Relaxed structures: P4/nmm LaCuOSe(100) on I-42d AgInSe2(110)

3 cells of LaCuOSe(100) on 2 of AgInSe2(110), with [001] along [1-10]; the film is strained by −0.9% and −2.9% in the plane and +1.4% along its normal. The learned potential PET-MAD placed the film on the substrate, for up to three pairs of terminations. DFT then relaxed up to 6 Å on each side of the interface, with the rest of the substrate held and the rest of the film rigid, and the same atoms of each slab alone.

The interface (22 Ag, 27 Cu, 22 In, 27 La, 27 O and 71 Se atoms), relaxed in r2SCAN+rVV10:
196
Lattice="5.1362 6.9808 0 -9.4878 6.9808 0 0 0 56" pbc="T T F"
Se -4.614 6.185 7.397
Se 2.698 6.185 7.397
Se 0.02 2.693 7.945
Se -2.156 9.674 7.945
In -2.646 7.216 8.527
In 4.666 7.216 8.527
Ag -4.986 3.939 8.57
Ag 2.326 3.939 8.57
Ag -5.486 6.789 9.775
Ag 1.826 6.789 9.775
In -1.106 3.61 10.078
Se -8.168 6.192 10.069
Se -0.856 6.192 10.069
In -3.282 10.591 10.078
Se -5.657 9.51 10.152
Se 1.655 9.51 10.152
Se 0.095 2.654 12.2
Se -4.672 6.073 12.215
Se 2.64 6.073 12.215
Ag -2.193 6.985 12.225
Ag 5.119 6.985 12.225
Se -2.081 9.635 12.2
In -6.928 10.443 12.222
In 0.384 10.443 12.222
Ag -1.088 3.49 14.385
Se -8.288 6.127 14.408
Se -0.976 6.127 14.408
In -5.832 6.981 14.385
In 1.48 6.981 14.385
Se -5.747 9.58 14.363
Se 1.565 9.58 14.363
Ag -3.264 10.471 14.385
Se -4.632 6.127 16.529
Se 2.68 6.127 16.529
In 0 0 16.552
Se 0.084 2.599 16.575
Ag -4.744 3.49 16.552
Ag 2.568 3.49 16.552
In -2.176 6.981 16.552
Se -2.091 9.58 16.575
Se -3.544 2.636 18.742
In -1.088 3.49 18.719
Se -1.003 6.09 18.696
Ag -5.832 6.981 18.719
Ag 1.48 6.981 18.719
Se -5.72 9.617 18.742
In -3.264 10.471 18.719
Se -3.179 13.07 18.696
Ag 0 0 20.885
Se 0.112 2.636 20.862
In -4.744 3.49 20.885
In 2.568 3.49 20.885
Se -4.659 6.09 20.909
Se 2.653 6.09 20.909
Ag -2.176 6.981 20.885
Se -2.064 9.617 20.862
Se -5.747 9.58 23.029
Se 1.565 9.58 23.029
Ag -1.088 3.49 23.052
Se -8.288 6.127 23.075
Se -0.976 6.127 23.075
In -5.832 6.981 23.052
In 1.48 6.981 23.052
Ag -3.264 10.471 23.052
Se 0.168 2.6 25.158
Se -4.575 6.113 25.167
In -2.12 7.018 25.235
In 5.118 6.985 25.193
Ag -6.852 10.535 25.223
Ag 0.309 10.467 25.195
Se 2.65 6.176 25.256
Se -2.17 9.612 25.274
In -1.066 3.544 27.226
Se 1.693 9.414 27.215
Se -8.236 6.124 27.291
Se -0.949 6.134 27.4
Ag -5.632 7.037 27.359
In -3.337 10.514 27.439
Se -5.805 9.668 27.497
Ag 1.675 6.776 27.73
Ag 4.569 7.2 28.754
In -4.744 3.521 29.113
Ag -2.799 6.917 29.136
Se -2.087 9.496 29.443
Se -0.153 2.702 29.469
In 2.31 3.484 29.553
Se -5.106 5.949 29.628
Se 2.679 6.025 30.09
O 0.829 10.013 31.15
Se -0.495 5.165 32.147
Se -6.762 9.716 32.088
La -1.087 10.964 32.148
O -0.796 1.371 32.191
O -7.176 6.004 32.165
La 2.095 8.481 32.175
La -4.236 13.307 32.209
Se -3.586 7.463 32.266
Cu 1.852 4.955 32.496
Cu -1.307 7.268 32.73
Cu -4.503 9.56 32.715
La 0.023 2.572 34.013
O -2.349 2.792 34.049
O -5.284 4.978 34.046
La -6.252 7.145 34.025
O -8.569 7.39 34.144
La -2.972 5.014 34.252
Cu 0.339 6.139 34.272
Se 2.825 6.272 34.323
Se -0.282 8.685 34.316
Cu -6.014 10.889 34.29
Se -3.483 10.984 34.307
Cu -2.824 8.531 34.366
O -0.615 1.675 36.186
O -3.736 3.996 36.243
O -6.893 6.278 36.188
La 2.21 8.779 36.242
Se -6.854 9.684 36.228
La -0.937 11.092 36.246
La -4.1 13.455 36.238
Se -0.511 5.066 36.288
Cu 1.958 5.059 36.321
Se -3.688 7.388 36.314
Cu -1.213 7.431 36.264
Cu -4.396 9.765 36.279
La 0.124 2.627 38.292
O -2.203 2.768 38.291
La -3.039 4.954 38.292
O -5.366 5.095 38.291
Cu 0.371 6.257 38.29
Se 2.833 6.287 38.29
La -6.201 7.281 38.292
O -8.528 7.421 38.291
Cu -2.792 8.584 38.29
Se -0.33 8.613 38.29
Cu -5.955 10.911 38.29
Se -3.493 10.94 38.29
O -0.591 1.64 40.34
O -3.754 3.967 40.34
Se -0.493 5.099 40.34
Cu 1.968 5.128 40.339
O -6.916 6.294 40.34
Se -3.655 7.426 40.34
Cu -1.194 7.455 40.339
La 2.215 8.762 40.34
Se -6.818 9.753 40.34
Cu -4.357 9.782 40.339
La -0.948 11.089 40.34
La -4.11 13.416 40.34
La 0.124 2.627 42.39
O -2.203 2.768 42.389
La -3.039 4.954 42.39
O -5.366 5.095 42.389
Cu 0.371 6.257 42.388
Se 2.833 6.287 42.387
La -6.201 7.281 42.39
O -8.528 7.421 42.389
Cu -2.792 8.584 42.388
Se -0.33 8.613 42.387
Cu -5.955 10.911 42.388
Se -3.493 10.94 42.387
Se -0.544 5.026 44.405
Cu 1.917 5.056 44.363
Se -3.707 7.352 44.405
Cu -1.246 7.383 44.363
La 2.223 8.787 44.401
Se -6.869 9.68 44.405
Cu -4.408 9.71 44.363
La -0.939 11.114 44.401
La -4.102 13.441 44.401
O -0.583 1.658 44.48
O -3.745 3.985 44.48
O -6.908 6.312 44.48
Se 2.816 6.27 46.329
Se -0.346 8.597 46.329
Se -3.509 10.924 46.329
Cu 0.273 6.126 46.39
Cu -2.89 8.453 46.39
Cu -6.052 10.779 46.39
La 0.076 2.556 46.647
O -2.234 2.729 46.554
La -3.086 4.883 46.647
O -5.397 5.056 46.554
La -6.249 7.21 46.647
O -8.559 7.383 46.554
Cu 1.813 4.908 48.016
Cu -1.35 7.235 48.016
Cu -4.512 9.562 48.016
La 2.083 8.603 48.37
La -1.079 10.93 48.37
La -4.242 13.257 48.37
O -0.838 1.313 48.567
O -4.001 3.64 48.567
Se -0.428 5.176 48.627
O -7.163 5.967 48.567
Se -3.59 7.503 48.627
Se -6.753 9.83 48.627

The strained slab of P4/nmm LaCuOSe(100) alone (27 Cu, 27 La, 27 O and 27 Se atoms), relaxed in r2SCAN+rVV10:
108
Lattice="5.1362 6.9808 0 -9.4878 6.9808 0 0 0 30.24" pbc="T T F"
O -0.85 1.296 6.85
O -4.012 3.623 6.849
Se -0.383 5.241 6.84
O -7.175 5.95 6.85
Se -3.547 7.566 6.842
Se -6.708 9.894 6.841
La 2.079 8.59 7.073
La -1.083 10.917 7.073
La -4.246 13.244 7.073
Cu 1.827 4.931 7.505
Cu -1.337 7.257 7.505
Cu -4.498 9.584 7.505
La 0.079 2.559 8.787
La -3.083 4.886 8.787
La -6.246 7.213 8.787
O -2.236 2.725 8.877
O -5.399 5.051 8.877
O -8.561 7.379 8.877
Cu 0.278 6.138 9.093
Cu -2.882 8.467 9.094
Cu -6.047 10.792 9.093
Se 2.846 6.319 9.151
Se -0.317 8.645 9.151
Se -3.479 10.973 9.151
O -0.572 1.673 10.965
O -3.735 4 10.965
O -6.897 6.327 10.965
La 2.231 8.795 11.046
La -0.932 11.122 11.046
La -4.094 13.449 11.046
Se -0.534 5.041 11.063
Cu 1.927 5.074 11.097
Se -3.697 7.368 11.063
Cu -1.236 7.401 11.098
Se -6.859 9.695 11.063
Cu -4.399 9.728 11.098
La 0.133 2.641 13.074
O -2.194 2.782 13.073
La -3.029 4.968 13.074
O -5.356 5.109 13.073
Cu 0.38 6.271 13.071
Se 2.842 6.3 13.071
La -6.192 7.295 13.074
O -8.519 7.435 13.073
Cu -2.782 8.598 13.071
Se -0.321 8.627 13.071
Cu -5.945 10.925 13.071
Se -3.483 10.954 13.071
O -0.582 1.654 15.122
O -3.744 3.981 15.122
Se -0.483 5.113 15.121
Cu 1.978 5.142 15.12
O -6.907 6.308 15.122
Se -3.646 7.44 15.121
Cu -1.185 7.469 15.12
La 2.224 8.776 15.121
Se -6.808 9.767 15.121
Cu -4.347 9.796 15.12
La -0.938 11.103 15.121
La -4.101 13.43 15.121
La 0.133 2.641 17.171
O -2.194 2.782 17.17
La -3.029 4.968 17.171
O -5.356 5.109 17.17
Cu 0.38 6.271 17.169
Se 2.842 6.3 17.169
La -6.192 7.295 17.171
O -8.519 7.435 17.17
Cu -2.782 8.598 17.169
Se -0.321 8.627 17.169
Cu -5.945 10.925 17.169
Se -3.483 10.954 17.169
Cu 1.926 5.07 19.144
Cu -1.236 7.397 19.144
Cu -4.399 9.724 19.144
Se -0.535 5.04 19.187
Se -3.697 7.366 19.187
La 2.233 8.801 19.182
Se -6.86 9.693 19.187
La -0.93 11.128 19.182
La -4.092 13.455 19.182
O -0.573 1.672 19.262
O -3.736 3.999 19.262
O -6.899 6.326 19.262
Se 2.826 6.284 21.11
Se -0.337 8.611 21.11
Se -3.499 10.938 21.11
Cu 0.282 6.139 21.171
Cu -2.88 8.466 21.171
Cu -6.043 10.793 21.171
O -2.225 2.743 21.335
O -5.387 5.07 21.335
O -8.55 7.397 21.335
La 0.086 2.57 21.428
La -3.077 4.897 21.428
La -6.239 7.224 21.428
Cu 1.822 4.922 22.797
Cu -1.34 7.249 22.797
Cu -4.503 9.575 22.797
La 2.093 8.617 23.151
La -1.07 10.944 23.151
La -4.232 13.27 23.151
O -0.829 1.327 23.348
O -3.991 3.654 23.348
O -7.154 5.98 23.348
Se -0.418 5.19 23.409
Se -3.581 7.517 23.409
Se -6.743 9.844 23.409
